Relaxed structures: amorphous SiO2/HfO2 with an oxide layer of 75% B and 25% Mg

Each slab has the added oxide between SiO2 below and HfO2 above. Learned potentials melted, quenched and relaxed it. DFT then relaxed only its middle, for up to 12 steps.

A slab (B6Hf24Mg2O107Si24), relaxed in r2SCAN:
163
Lattice="10.5 0 0 0 10.5 0 0 0 29" pbc="T T F"
O 6.974 1.133 5.434
O 4.211 0.313 5.614
O 9.504 0.503 5.624
O 8.792 3.213 5.624
O 1.548 0.157 5.658
Si 8.408 1.641 6.022
O 10.424 8.464 6.152
Si 5.689 0.572 6.284
Si 2.854 0.858 6.33
O 9.564 5.928 6.272
Si 0.152 10.073 6.317
O 3.076 2.492 6.405
Si 8.686 4.574 6.569
O 7.142 5.053 6.55
O 6.045 9.573 6.779
Si 9.586 7.378 7.049
O 8.088 7.968 7.148
O 4.683 4.481 7.167
O 5.433 1.809 7.321
Si 4.251 2.934 7.467
Si 5.97 5.375 7.614
O 8.391 1.663 7.657
O 5.741 6.997 7.693
Si 6.633 8.383 7.691
O 2.651 0.529 7.94
O 0.504 2.255 7.995
O 0.215 10.229 7.953
O 9.149 4.119 8.063
Si 9.465 2.589 8.459
Si 1.196 0.878 8.574
O 10.138 7.206 8.582
O 3.826 2.789 9.006
O 6.43 4.784 9.05
O 6.766 9.087 9.134
O 9.257 2.197 10.01
O 1.056 0.817 10.136
Si 9.944 7.064 10.139
O 8.461 6.386 10.222
Si 7.334 5.224 10.363
Si 3.866 2.721 10.615
Si 6.204 9.289 10.665
O 5.82 0.35 10.839
O 0.686 6.232 10.787
O 10.122 8.551 10.789
B 8.379 2.652 10.939
O 8.101 3.966 10.973
O 5.37 2.817 11.215
O 2.93 3.911 11.196
O 4.925 8.432 11.209
O 3.234 1.344 11.281
Si 1.659 1.064 11.593
O 6.358 5.727 11.558
O 7.442 8.991 11.607
O 7.769 1.809 11.836
Si 6.16 1.55 11.851
O 3.093 6.852 12.091
Si 1.524 6.46 12.178
Si 0.147 8.987 12.25
O 1.085 2.402 12.326
O 1.179 10.235 12.391
Si 2.1 3.677 12.585
Si 4.222 7.932 12.624
B 7.92 8.652 12.851
O 1.337 5.053 12.959
Si 6.755 6.296 13.008
O 0.785 7.686 12.962
O 9.271 9.461 13
O 8.074 7.242 13.061
O 5.702 1.302 13.388
O 5.451 7.141 13.51
O 3.66 9.003 13.633
O 3.094 3.288 13.772
O 7.222 9.221 14.041
O 7.152 5.129 14.1
Hf 8.865 10.265 14.861
Si 5.852 1.239 14.979
B 7.844 5.314 15.246
O 7.448 1.404 15.389
O 9.897 8.645 15.376
Mg 3.379 9.466 15.499
O 10.373 0.837 15.632
O 2.318 1.091 15.601
O 8.896 4.55 15.604
Hf 2.867 3.215 15.703
Hf 6.33 8.518 15.737
O 5.322 10.321 15.665
B 1.176 0.429 15.816
O 4.863 2.223 15.841
O 0.939 3.759 15.936
O 7.416 6.365 16.105
O 3.612 5.022 16.158
O 4.568 7.829 16.195
O 1.376 9.581 16.237
B 0.206 8.79 16.423
Si 10.043 4.047 16.619
O 7.829 9.747 16.598
O 9.46 2.775 17.516
Hf 3.932 6.34 17.498
B 7.245 6.394 17.516
Hf 7.955 1.151 17.565
O 10.392 8.282 17.656
O 6.549 2.645 17.843
O 3.145 2.682 17.788
O 6.592 7.572 17.823
O 2.581 7.766 17.837
Hf 4.742 1.468 17.866
O 10.239 5.061 17.953
O 3.824 10.293 18.142
Mg 0.942 6.703 18.323
O 7.491 5.393 18.367
O 6.388 0.238 18.617
O 2.31 5.381 18.591
O 9.108 0.398 18.907
O 4.815 5.072 18.927
Hf 6.434 3.937 19.344
Hf 2.806 9.082 19.326
Hf 9.98 3.611 19.367
Hf 3.059 3.838 19.402
Hf 6.501 8.926 19.411
Hf 10.139 9.33 19.451
O 1.302 10.341 19.453
O 4.798 2.587 19.83
O 1.225 2.918 19.884
O 8.21 2.949 19.937
O 4.723 8.124 19.879
O 8.274 8.195 19.92
O 1.109 7.791 19.976
O 2.976 3.939 21.544
O 6.487 3.937 21.547
O 9.983 3.939 21.547
O 2.979 9.187 21.539
O 6.487 9.187 21.541
O 9.982 9.188 21.54
O 2.978 1.41 21.739
O 6.484 1.41 21.736
O 9.98 1.411 21.742
O 2.982 6.659 21.74
O 6.48 6.658 21.736
O 9.979 6.658 21.74
Hf 1.229 2.526 22.031
Hf 4.73 2.524 22.023
Hf 8.232 2.528 22.029
Hf 1.229 7.773 22.021
Hf 4.731 7.774 22.024
Hf 8.23 7.775 22.022
Hf 2.979 5.188 23.131
Hf 6.48 5.19 23.13
Hf 9.979 5.188 23.133
Hf 2.979 10.435 23.126
Hf 6.482 10.439 23.126
Hf 9.98 10.435 23.127
O 4.731 1.083 23.549
O 1.232 3.892 23.507
O 4.727 3.893 23.495
O 8.235 3.893 23.505
O 1.232 9.139 23.496
O 4.731 9.142 23.495
O 8.233 9.142 23.497
O 1.229 1.081 23.557
O 8.23 1.085 23.556
O 1.229 6.335 23.554
O 4.732 6.335 23.557
O 8.226 6.337 23.554

A slab (B6Hf24Mg2O107Si24), relaxed in r2SCAN:
163
Lattice="10.5 0 0 0 10.5 0 0 0 29" pbc="T T F"
O 3.003 5.303 5.474
O 2.218 7.992 5.508
O 0.328 6.162 5.707
O 0.389 10.054 5.744
O 3.007 0.001 6.037
O 3.948 2.685 6.028
Si 1.937 6.441 6.012
O 8.006 0.011 6.165
O 9.13 8.247 6.233
Si 4.059 4.326 6.32
O 5.602 4.932 6.254
Si 1.809 9.397 6.27
O 8.254 5.712 6.472
Si 9.46 9.825 6.528
Si 9.542 6.713 6.585
Si 3.913 1.186 6.747
O 5.473 0.71 6.903
Si 6.841 5.403 7.252
Si 6.946 0.243 7.409
O 2.064 6.485 7.637
O 3.537 4.511 7.801
O 1.465 8.93 7.832
O 9.767 10.467 8.018
O 6.519 6.773 8.075
O 10.076 6.903 8.112
O 3.166 1.264 8.192
O 7.048 4.171 8.307
O 6.835 9.361 8.279
O 7.665 1.368 8.36
Si 1.074 7.456 8.473
Si 9.141 1.09 9.034
Si 6.793 7.977 9.134
O 10.055 2.446 9.27
Si 3.528 4.098 9.338
O 4.973 3.057 9.448
Si 3.82 1.643 9.608
Si 6.501 3.757 9.833
O 2.727 2.816 9.93
O 8.142 7.811 9.948
O 1.227 7.326 10.044
O 5.487 8.302 10.101
O 4.45 0.416 10.33
O 0.608 4.693 10.304
O 3.41 5.32 10.305
O 9.093 0.298 10.408
Si 0.058 3.197 10.686
O 6.2 5.09 10.69
O 7.067 2.689 10.92
Si 0.659 6.165 11.047
Si 5.216 9.595 11.12
O 6.702 10.216 11.305
O 9.694 6.573 11.495
Si 8.458 7.562 11.522
O 9.279 3.481 11.636
O 1.055 2.369 11.669
Si 8.24 10.352 11.695
Si 3.182 5.391 11.96
Si 6.015 5.831 12.181
O 1.78 6.131 12.208
O 7.104 7.001 12.175
O 8.833 8.959 12.246
Si 8.08 2.626 12.262
O 4.47 6.261 12.348
O 4.433 9.32 12.425
O 3.097 3.886 12.53
O 8.412 1.104 12.681
Si 1.93 2.81 13.006
O 6.233 4.888 13.432
O 2.612 1.51 13.66
O 9.944 5.463 13.73
O 7.71 3.143 13.752
O 0.896 3.523 14.001
B 7.012 4.231 14.323
Mg 4.121 9.266 14.304
B 0.009 4.469 14.433
O 7.677 7.3 14.898
O 5.263 7.62 14.867
O 2.961 7.681 14.875
B 3.127 1.433 15.01
B 4.105 6.838 15.181
B 6.595 8.093 15.183
Hf 9.424 6.593 15.379
O 0.591 7.635 15.374
O 3.383 0.166 15.485
O 3.904 5.58 15.518
O 3.333 2.592 15.649
O 7.23 4.426 15.605
O 6.762 9.372 15.568
O 10.053 4.445 15.739
B 1.873 7.835 15.785
Mg 8.512 2.906 15.996
Hf 3.229 4.148 16.942
O 2.215 8.269 17.022
O 8.131 1.372 17.13
O 1.345 3.125 17.259
O 9.039 6.381 17.324
O 5.171 3.71 17.44
O 5.638 6.38 17.398
O 5.195 0.892 17.506
O 1.785 5.649 17.456
O 5.144 8.948 17.484
Hf 6.928 10.15 17.546
O 9.121 9.406 17.645
O 1.347 0.178 17.713
O 8.655 3.829 17.721
Hf 3.513 10.03 17.697
Hf 6.785 4.841 17.794
Hf 0.043 4.603 17.927
Si 0.007 9.933 18.337
Hf 1.6 2.002 18.934
O 3.246 3.221 18.866
Hf 1.97 7.149 18.919
Hf 5.247 7.494 18.945
O 7.106 8.575 18.936
Hf 5.088 2.244 18.962
Hf 8.496 2.216 19.03
Hf 8.827 7.546 19.002
O 0.299 8.54 19.14
O 3.394 8.599 19.185
O 6.807 3.34 19.295
O 7.014 0.749 19.422
O 10.2 0.658 19.402
O 3.402 0.775 19.373
O 10.456 3.179 19.363
O 0.029 6.019 19.427
O 3.603 6.071 19.43
O 7.17 6.062 19.427
O 1.735 1.916 21.1
O 5.232 1.917 21.097
O 8.733 1.918 21.097
O 1.735 7.164 21.084
O 5.239 7.167 21.083
O 8.742 7.164 21.081
O 1.739 4.634 21.283
O 5.237 4.638 21.276
O 8.737 4.637 21.281
O 1.737 9.889 21.288
O 5.235 9.891 21.291
O 8.738 9.891 21.285
Hf 3.486 0.506 21.584
Hf 6.987 0.506 21.581
Hf 10.487 0.505 21.579
Hf 3.487 5.753 21.562
Hf 6.987 5.755 21.562
Hf 10.489 5.752 21.564
Hf 1.737 3.169 22.682
Hf 5.236 3.173 22.677
Hf 8.735 3.17 22.679
Hf 1.736 8.413 22.672
Hf 5.237 8.415 22.673
Hf 8.739 8.413 22.669
O 3.49 7.121 23.035
O 6.99 7.122 23.035
O 10.487 7.116 23.039
O 3.488 1.874 23.057
O 6.985 1.876 23.053
O 10.482 1.871 23.054
O 3.488 4.319 23.098
O 6.984 4.32 23.096
O 10.487 4.314 23.097
O 3.483 9.562 23.106
O 6.99 9.562 23.102
O 10.487 9.558 23.101

A slab (B6Hf24Mg2O107Si24), relaxed in r2SCAN:
163
Lattice="10.5 0 0 0 10.5 0 0 0 28" pbc="T T F"
O 7.656 1.917 5.142
O 2.867 2.865 5.107
O 5.545 3.432 5.073
O 0.218 3.483 5.068
O 0.972 0.906 5.205
O 0.403 8.743 5.262
O 8.999 10.304 5.261
O 10.279 6.094 5.379
O 8.203 4.44 5.478
Si 1.363 2.436 5.595
Si 7.058 3.302 5.69
Si 9.795 4.607 5.829
O 2.228 7.192 5.791
Si 0.024 10.211 5.783
Si 7.805 0.562 6.007
Si 4.264 2.882 5.953
Si 0.621 7.326 6.002
O 6.435 10.212 6.003
O 4.045 9.175 6.252
O 4.459 1.349 6.481
Si 3.308 7.849 6.8
Si 5.028 10.358 6.785
O 4.31 6.599 7.09
O 1.403 2.57 7.217
O 4.238 3.925 7.21
O 6.815 3.069 7.261
O 10.083 4.404 7.44
O 0.079 10.281 7.421
O 8.265 0.832 7.552
O 2.075 5.135 7.622
O 0.199 7.421 7.586
Si 3.682 5.298 7.844
Si 1.043 3.939 8.017
O 2.537 8.238 8.189
O 5.268 10.115 8.364
Si 9.358 0.05 8.473
Si 1.158 7.709 8.846
Si 6.694 3.14 8.897
O 8.588 9.195 8.869
O 6.775 4.703 9.312
O 4.013 5.59 9.412
O 5.316 2.502 9.467
O 0.674 3.711 9.547
O 10.08 0.792 9.707
O 7.855 2.376 9.778
O 1.341 6.411 9.811
O 7.412 7.109 9.837
O 0.634 8.805 9.898
Si 5.151 9.699 9.919
O 2.833 2.628 10.116
O 4.548 8.193 10.092
Si 7.88 8.606 10.178
Si 7.049 5.701 10.538
Si 4.262 2.022 10.603
Si 4.352 6.666 10.586
O 6.636 9.569 10.581
O 4.318 0.381 10.652
Si 1.542 3.304 10.83
B 7.813 2.163 11.132
Si 10.286 0.978 11.301
O 5.644 6.026 11.385
Si 1.651 6.245 11.402
O 8.958 8.572 11.371
Si 0.066 8.681 11.418
O 8.134 5.166 11.579
O 0.776 2.18 11.689
O 1.635 4.657 11.738
O 3.188 6.689 11.7
O 8.773 1.34 11.778
O 6.92 2.621 12.01
O 4.291 2.683 12.069
O 0.722 7.377 12.136
O 0.346 10.147 12.056
Si 8.309 5.516 13.188
O 7.855 7.081 13.272
B 4.644 2.491 13.388
O 9.848 5.244 13.538
O 5.187 1.338 13.827
Hf 7.572 1.762 13.782
O 7.419 10.281 13.843
Mg 5.296 5.356 13.854
O 7.18 4.697 14.073
O 4.459 3.581 14.214
O 9.314 2.6 14.268
Hf 7.102 8.472 14.355
O 5.312 7.621 14.657
O 3.737 5.954 14.991
Hf 10.323 4.062 15.076
B 4.099 7.237 15.254
O 1.733 3.773 15.461
O 6.919 2.239 15.599
Mg 5.228 1.057 15.748
O 8.417 8.437 15.795
O 8.928 5.438 16.013
O 3.322 8.053 16.027
Hf 3.573 4.081 16.103
Hf 7.401 4.077 16.403
B 9.267 9.367 16.423
O 9.076 0.189 16.51
O 5.586 4.894 16.581
B 3.513 9.2 16.794
O 4.84 9.727 16.802
O 9.588 3.101 16.89
O 4.382 2.336 16.965
O 10.268 8.643 17.034
O 2.47 9.704 17.502
Hf 8.85 6.901 17.573
O 0.306 4.98 17.774
O 3.261 5.109 17.856
B 10.086 3.831 17.989
Hf 8.784 1.383 18.119
O 7.233 2.859 18.078
O 7.505 5.471 18.146
O 7.434 8.132 18.108
O 7.052 0.399 18.501
Hf 5.535 5.5 18.588
Hf 5.519 1.958 18.677
Hf 0.911 9.059 18.67
Hf 5.874 9.17 18.678
Hf 1.746 5.722 18.99
O 2.164 7.523 18.954
O 10.043 0.157 19.123
O 4.926 7.322 19.103
O 10.073 7.255 19.148
O 9.775 3.289 19.162
O 4.625 0.238 19.263
O 4.847 3.757 19.284
O 0.724 1.987 20.83
O 5.973 1.986 20.828
O 0.726 5.488 20.831
O 5.976 5.489 20.831
O 0.725 8.987 20.83
O 5.975 8.987 20.831
O 3.446 1.985 21.025
O 8.697 1.985 21.024
O 3.446 5.483 21.025
O 8.697 5.484 21.026
O 3.447 8.982 21.026
O 8.696 8.984 21.026
Hf 4.56 0.234 21.313
Hf 9.81 0.234 21.312
Hf 4.56 3.734 21.313
Hf 9.812 3.733 21.314
Hf 4.561 7.234 21.315
Hf 9.811 7.235 21.314
Hf 1.974 1.983 22.414
Hf 7.224 1.983 22.414
Hf 1.975 5.482 22.416
Hf 7.225 5.482 22.415
Hf 1.975 8.981 22.415
Hf 7.225 8.982 22.414
O 0.679 0.236 22.787
O 3.12 0.232 22.836
O 5.928 0.238 22.786
O 8.37 0.232 22.836
O 0.678 3.736 22.788
O 3.121 3.733 22.839
O 5.929 3.736 22.786
O 8.371 3.732 22.838
O 0.678 7.238 22.79
O 3.119 7.23 22.838
O 5.928 7.237 22.789
O 8.369 7.232 22.837

A slab (B6Hf24Mg2O107Si24), relaxed in r2SCAN:
163
Lattice="10.5 0 0 0 10.5 0 0 0 28" pbc="T T F"
O 1.528 5.65 5.056
O 10.086 7.745 5.156
O 7.409 8.107 5.244
O 4.692 8.739 5.197
O 2.846 0.21 5.305
O 0.362 1.265 5.331
O 2.357 2.89 5.258
O 3.949 4.829 5.681
Si 0.961 7.053 5.738
O 2.122 8.178 5.676
O 8.904 10.155 5.725
Si 1.901 1.433 5.819
Si 2.369 4.428 5.811
Si 8.849 8.543 5.877
Si 3.306 9.261 5.903
O 8.444 2.309 5.957
O 6.804 4.389 5.97
Si 5.981 8.136 6.007
Si 9.491 1.085 6.177
Si 5.364 5.053 6.451
O 5.612 6.641 6.491
Si 8.04 3.655 6.78
O 9.398 4.539 7.032
O 1.598 4.3 7.267
O 0.579 6.617 7.255
O 6.166 9.104 7.315
O 1.927 1.31 7.452
O 8.875 8.168 7.451
O 3.611 9.394 7.503
O 9.86 1.13 7.764
Si 0.256 5.11 7.77
O 5.057 4.369 7.882
O 7.438 3.297 8.257
Si 4.966 9.235 8.394
Si 0.757 1.27 8.569
Si 9.585 8.951 8.792
O 0.396 9.968 8.882
Si 6.149 3.93 8.986
O 5.023 0.068 9.236
O 5.146 7.879 9.328
O 0.172 5.211 9.4
O 8.19 9.592 9.376
O 9.973 7.703 9.747
O 1.054 1.911 10.009
O 5.126 3.117 10.036
O 6.801 5.001 9.984
O 3.575 5.387 10.264
Si 0.324 6.531 10.382
O 1.87 6.979 10.575
Mg 5.385 1.146 10.678
B 3.149 6.611 10.78
Si 7.564 9.855 10.823
Si 5.459 7.854 10.924
O 7.354 0.953 10.975
Si 4.282 4.169 11.047
O 6.066 9.319 11.295
Si 0.417 1.725 11.55
O 9.563 2.556 11.514
O 3.997 7.42 11.508
Si 6.75 5.293 11.596
O 6.627 6.906 11.565
O 3.187 3.291 11.786
O 8.584 9.15 11.843
O 0.33 0.13 11.859
O 10.284 6.303 11.915
O 5.287 4.771 12.137
O 5.555 1.91 12.512
Hf 7.934 2.164 12.53
O 7.783 4.445 12.463
Si 9.679 9.887 12.771
O 1.214 2.339 12.858
Si 2.596 3.031 13.257
Si 10.039 6.977 13.359
O 8.888 0.624 13.454
O 10.349 8.562 13.5
B 4.958 1.56 13.646
O 8.505 6.605 13.889
O 3.585 1.909 13.988
O 2.529 4.337 14.214
O 7.638 2.781 14.382
O 0.35 6.094 14.472
O 2.921 7.027 14.608
O 5.522 0.869 14.659
Mg 8.016 4.703 14.674
B 7.818 7.351 14.837
B 3.702 8.188 14.801
O 3.09 9.413 14.796
O 7.789 8.666 14.912
O 5.027 8.077 15.047
Si 2.85 5.567 15.27
B 0.262 5.496 15.697
O 7.153 6.593 15.81
Hf 3.592 0.513 15.853
Hf 6.862 1.995 16.002
O 4.162 5.257 16.121
O 9.657 4.859 16.163
O 7.049 4.043 16.431
O 1.515 5.538 16.397
Hf 6.382 8.75 16.394
O 7.138 0.121 16.651
O 2.006 1.061 16.838
O 4.908 1.884 16.854
O 8.774 1.947 16.943
O 4.602 9.733 17.078
Hf 5.857 5.515 17.16
O 10.367 7.537 17.834
Hf 8.864 3.756 17.869
O 5.585 7.45 17.909
O 7.925 8.811 18.138
Hf 8.187 0.45 18.364
O 0.117 3.012 18.441
O 4.955 4.136 18.46
O 7.542 5.479 18.486
Hf 1.312 1.496 18.641
O 7.111 2.442 18.586
Hf 1.34 6.493 18.562
O 2.711 7.888 18.622
Hf 5.167 1.932 18.803
B 3.603 4.054 18.765
Hf 8.676 7.106 18.757
Hf 4.33 8.88 18.841
O 3.129 2.783 18.891
O 10.127 0.289 19.114
O 2.899 5.164 19.115
O 6.27 0.111 19.247
O 10.069 5.473 19.233
O 3.249 0.12 19.257
O 1.319 1.473 20.842
O 4.82 1.472 20.844
O 8.322 1.475 20.843
O 1.322 6.722 20.841
O 4.821 6.722 20.839
O 8.321 6.724 20.841
O 1.325 4.196 21.037
O 4.823 4.195 21.038
O 8.323 4.197 21.037
O 1.327 9.447 21.039
O 4.823 9.445 21.039
O 8.323 9.447 21.038
Hf 3.076 0.061 21.329
Hf 6.573 0.061 21.328
Hf 10.075 0.06 21.326
Hf 3.074 5.31 21.325
Hf 6.573 5.311 21.325
Hf 10.074 5.311 21.324
Hf 1.324 2.724 22.426
Hf 4.824 2.725 22.428
Hf 8.324 2.725 22.426
Hf 1.325 7.974 22.425
Hf 4.823 7.973 22.426
Hf 8.322 7.975 22.425
O 3.071 1.433 22.798
O 6.573 1.432 22.798
O 10.074 1.429 22.798
O 10.074 3.87 22.849
O 3.075 6.682 22.795
O 6.572 6.681 22.796
O 10.072 6.679 22.796
O 10.074 9.119 22.849
O 3.074 3.873 22.855
O 6.574 3.873 22.852
O 3.074 9.123 22.857
O 6.573 9.122 22.854

A slab (B6Hf24Mg2O107Si24), relaxed in r2SCAN:
163
Lattice="10.5 0 0 0 10.5 0 0 0 29" pbc="T T F"
O 2.196 9.582 5.454
O 3.457 1.497 5.593
O 4.907 9.695 5.613
O 2.229 6.995 5.739
O 3.56 4.339 5.836
O 10.252 8.343 5.97
Si 3.481 10.419 6.024
Si 1.383 8.343 6.173
O 7.583 8.795 6.224
Si 3.714 2.834 6.523
Si 2.72 5.62 6.503
O 10.402 2.577 6.734
Si 6.082 9.27 6.689
O 9.355 0.16 6.809
O 1.267 4.969 6.824
Si 9.071 9.065 6.88
O 5.261 2.635 7.044
O 6.335 0.138 7.504
Si 0.986 3.529 7.498
Si 9.438 1.567 7.59
O 2.467 2.821 7.62
O 5.471 8.047 7.553
O 7.912 2.169 7.743
O 3.667 6.087 7.749
O 3.37 10.364 7.665
O 1.453 8.596 7.779
Si 6.341 1.71 7.86
O 9.073 8.654 8.469
Si 4.519 7.212 8.562
Si 2.511 9.425 8.683
O 0.241 3.894 8.871
O 10.253 1.353 8.984
O 9.43 6.233 9.21
O 3.45 8.221 9.273
O 5.86 1.639 9.422
O 5.217 6.326 9.68
Si 8.996 7.67 9.691
O 1.769 10.382 9.787
Si 10.045 4.902 9.882
O 7.456 7.513 10.066
Si 0.633 0.957 10.329
O 8.867 4.01 10.546
Si 6.315 6.643 10.785
O 0.655 5.525 10.88
Si 6.104 1.173 10.957
O 9.818 8.072 11.033
O 6.936 10.238 11.087
O 1.324 2.203 11.245
O 10.119 0.317 11.41
O 6.723 5.229 11.404
O 6.813 2.526 11.55
Si 7.655 3.911 11.622
O 4.706 0.787 11.753
O 5.849 7.752 11.86
Si 6.808 9.059 12.234
B 9.321 7.767 12.272
Si 0.761 5.837 12.453
O 3.341 9.005 12.638
Si 1.238 2.771 12.815
O 8.207 8.389 12.754
O 9.813 6.618 12.934
O 1.932 6.834 12.854
Si 9.802 0.502 13.012
Si 4.409 10.195 12.954
O 8.299 4.09 13.069
O 0.946 4.353 13.054
O 8.273 0.947 13.28
O 5.883 9.653 13.415
O 10.467 1.999 13.477
O 2.565 2.483 13.722
Si 2.737 7.94 13.752
O 10.429 9.871 13.899
Mg 8.349 5.7 14.233
B 5.362 6.768 14.191
O 4.141 7.114 14.213
O 3.798 0.301 14.283
O 6.548 6.431 14.316
Hf 8.342 2.521 14.543
O 6.497 3.24 14.896
Si 3.138 1.578 14.953
O 2.033 8.432 15.067
B 5.223 3.361 15.242
O 4.453 4.496 15.214
O 9.445 4.043 15.435
Mg 0.797 9.856 15.619
O 4.538 2.19 15.675
O 2.041 1.095 16.007
O 8.655 1.281 16.005
O 2.408 5.523 16.035
O 9.055 6.288 15.96
B 3.633 5.022 16.21
B 9.706 5.1 16.223
O 10.44 5.158 17.416
O 4.213 5.125 17.477
O 0.151 7.789 17.599
O 0.221 10.49 17.566
Hf 1.786 6.601 17.667
O 3.565 7.657 17.745
O 7.073 2.606 17.792
O 7.057 5.547 17.843
Hf 8.923 1.356 17.896
Hf 5.25 1.562 17.864
O 0.13 2.495 17.873
O 3.443 2.664 17.855
O 7.166 8.117 17.913
O 6.413 10.417 17.954
Hf 1.861 1.272 18.145
Hf 8.786 6.663 18.087
O 3.784 0.167 18.17
B 7.334 9.459 18.234
Hf 5.42 6.688 18.288
O 8.56 9.963 18.7
O 1.871 5.141 19.075
Hf 0.059 9.108 19.194
Hf 0.1 3.92 19.273
Hf 3.596 4.009 19.311
Hf 7.117 4.006 19.287
Hf 3.419 9.041 19.304
O 8.9 5.075 19.426
O 1.77 7.803 19.623
O 1.729 10.33 19.569
O 5.291 2.552 19.66
O 8.828 2.563 19.706
O 5.323 5.183 19.662
O 9.148 7.694 19.738
O 1.827 2.655 19.785
O 5.129 7.962 19.761
O 0.068 3.776 21.404
O 3.567 3.775 21.405
O 7.069 3.777 21.404
O 0.068 9.025 21.386
O 3.564 9.024 21.385
O 7.066 9.024 21.387
O 0.069 1.254 21.595
O 3.572 1.251 21.594
O 7.071 1.253 21.596
O 0.068 6.498 21.587
O 3.569 6.499 21.588
O 7.068 6.498 21.587
Hf 1.821 2.367 21.89
Hf 5.32 2.367 21.891
Hf 8.819 2.369 21.89
Hf 1.819 7.616 21.87
Hf 5.319 7.615 21.87
Hf 8.819 7.614 21.87
Hf 0.068 5.035 22.983
Hf 3.568 5.036 22.984
Hf 7.068 5.035 22.985
Hf 0.07 10.279 22.973
Hf 3.57 10.277 22.973
Hf 7.07 10.279 22.975
O 1.82 8.99 23.338
O 5.317 8.99 23.337
O 8.822 8.988 23.338
O 1.82 0.928 23.41
O 5.322 0.928 23.412
O 8.82 0.927 23.412
O 1.817 3.743 23.359
O 5.318 3.743 23.359
O 8.817 3.743 23.359
O 1.817 6.184 23.404
O 5.318 6.185 23.405
O 8.818 6.184 23.405

A slab (B6Hf24Mg2O107Si24), relaxed in r2SCAN:
163
Lattice="10.5 0 0 0 10.5 0 0 0 29" pbc="T T F"
O 2.8 1.732 5.378
O 3.78 4.45 5.472
O 2.109 9.531 5.611
O 5.702 6.305 5.726
O 2.849 6.98 5.803
Si 4.111 5.93 6.122
Si 3.501 2.99 6.161
O 8.087 7.658 6.197
Si 2.239 0.499 6.309
O 0.204 7.961 6.509
Si 1.842 8.138 6.452
O 8.111 5.045 6.599
Si 7.133 6.383 6.599
O 0.777 1.049 6.736
O 4.866 2.257 6.651
O 9.102 10.183 6.714
O 8.94 2.442 7.024
Si 9.228 8.556 6.966
Si 9.775 1.052 7.323
O 2.535 3.349 7.425
O 3.264 0.193 7.59
Si 8.142 3.76 7.624
O 4.159 5.885 7.746
O 6.579 3.515 7.902
O 2.259 8.384 8.021
Si 5.511 2.351 8.125
O 6.653 6.576 8.141
O 4.837 8.443 8.155
Si 3.508 9.333 8.484
Si 5.133 6.892 8.589
O 8.918 8.432 8.557
O 6.283 1.079 8.771
O 9.939 0.973 8.943
Si 2.794 3.078 8.994
O 8.663 4.085 9.135
O 4.367 2.756 9.194
O 1.883 1.808 9.495
O 2.363 4.324 9.904
Si 8.347 8.728 10.025
O 3.653 9.784 10.038
Si 0.487 1.301 10.146
O 4.747 6.561 10.105
Si 6.971 0.999 10.258
O 8.054 10.303 10.29
O 6.935 8.019 10.457
Si 7.862 3.976 10.552
O 6.325 4.528 10.667
O 7.651 2.369 10.773
O 10.401 2.463 11.127
O 9.414 8.125 11.085
O 0.699 0.027 11.171
O 5.724 0.658 11.2
Si 5.203 5.526 11.271
Si 4.475 10.176 11.392
Si 2.327 4.539 11.516
O 8.773 4.901 11.518
O 1.021 5.503 11.741
O 3.84 4.96 11.917
Si 6.362 7.923 11.996
O 5.048 8.842 12.124
O 2.049 3.178 12.365
Si 10.058 5.271 12.448
O 5.933 6.422 12.406
O 3.544 0.42 12.471
Si 0.518 2.707 12.631
Si 9.157 8.085 12.694
Si 0.596 10.338 12.803
O 7.575 8.318 12.995
O 9.695 6.649 13.241
O 10.217 3.914 13.342
O 9.913 9.365 13.293
O 0.419 1.324 13.447
O 1.885 9.673 13.533
B 3.1 10.32 13.615
O 1.848 5.688 14.811
O 3.771 10.296 14.788
O 3.866 7.143 14.969
B 2.592 6.657 15.229
O 7.35 5.594 15.317
O 4.695 4.635 15.731
Mg 5.632 6.349 15.658
B 8.526 5.744 15.849
O 9.604 4.74 15.895
B 5.153 3.54 16.084
Mg 0.454 6.131 16.108
Hf 3.595 8.846 16.095
O 1.941 7.594 16.231
B 9.953 3.47 16.357
O 9.085 6.933 16.363
O 5.553 2.436 16.57
O 8.955 2.581 16.573
O 0.757 3.201 16.761
O 5.372 8.21 16.823
O 2.934 9.394 17.882
B 5.909 8.593 18.014
O 7.302 5.994 18.157
O 0.305 6.096 18.2
O 3.419 6.48 18.229
O 7.266 8.622 18.178
O 0.064 0.812 18.269
O 7.081 0.758 18.275
O 0.023 8.622 18.276
O 3.51 1.506 18.395
Hf 8.783 1.925 18.41
Hf 1.514 2.284 18.423
Hf 8.868 7.302 18.397
Hf 1.814 7.655 18.529
Hf 5.532 2.133 18.615
O 5.26 9.145 19.12
O 7.339 3.147 19.182
O 5.03 3.979 19.175
O 10.165 3.187 19.26
O 2.095 3.928 19.434
Hf 6.899 5.029 19.742
Hf 3.632 5.305 19.742
Hf 3.442 10.338 19.684
Hf 0.275 4.954 19.843
Hf 0.049 9.977 19.822
Hf 7.188 9.968 19.852
O 8.823 8.778 20.081
O 1.894 8.985 20.095
O 1.758 1.027 20.236
O 8.897 5.962 20.174
O 8.808 0.825 20.273
O 5.317 0.92 20.281
O 1.814 6.341 20.317
O 5.365 6.248 20.361
O 0.083 5.03 21.943
O 3.584 5.03 21.94
O 7.084 5.029 21.942
O 0.083 10.28 21.94
O 3.584 10.278 21.941
O 7.083 10.279 21.941
O 0.084 2.307 22.137
O 3.584 2.305 22.136
O 7.085 2.306 22.138
O 0.085 7.558 22.134
O 3.584 7.556 22.138
O 7.085 7.555 22.137
Hf 1.833 1.194 22.422
Hf 5.334 1.193 22.425
Hf 8.833 1.195 22.425
Hf 1.833 6.444 22.425
Hf 5.334 6.444 22.425
Hf 8.835 6.443 22.425
Hf 0.085 3.779 23.526
Hf 3.584 3.779 23.524
Hf 7.084 3.781 23.526
Hf 0.085 9.029 23.523
Hf 3.585 9.03 23.525
Hf 7.086 9.028 23.525
O 1.833 2.633 23.948
O 5.334 2.633 23.949
O 1.837 5.074 23.898
O 5.33 5.074 23.898
O 8.831 5.075 23.9
O 1.833 7.883 23.95
O 5.335 7.883 23.95
O 1.832 10.324 23.896
O 5.334 10.324 23.898
O 8.833 10.324 23.898
O 8.835 2.635 23.95
O 8.837 7.883 23.95
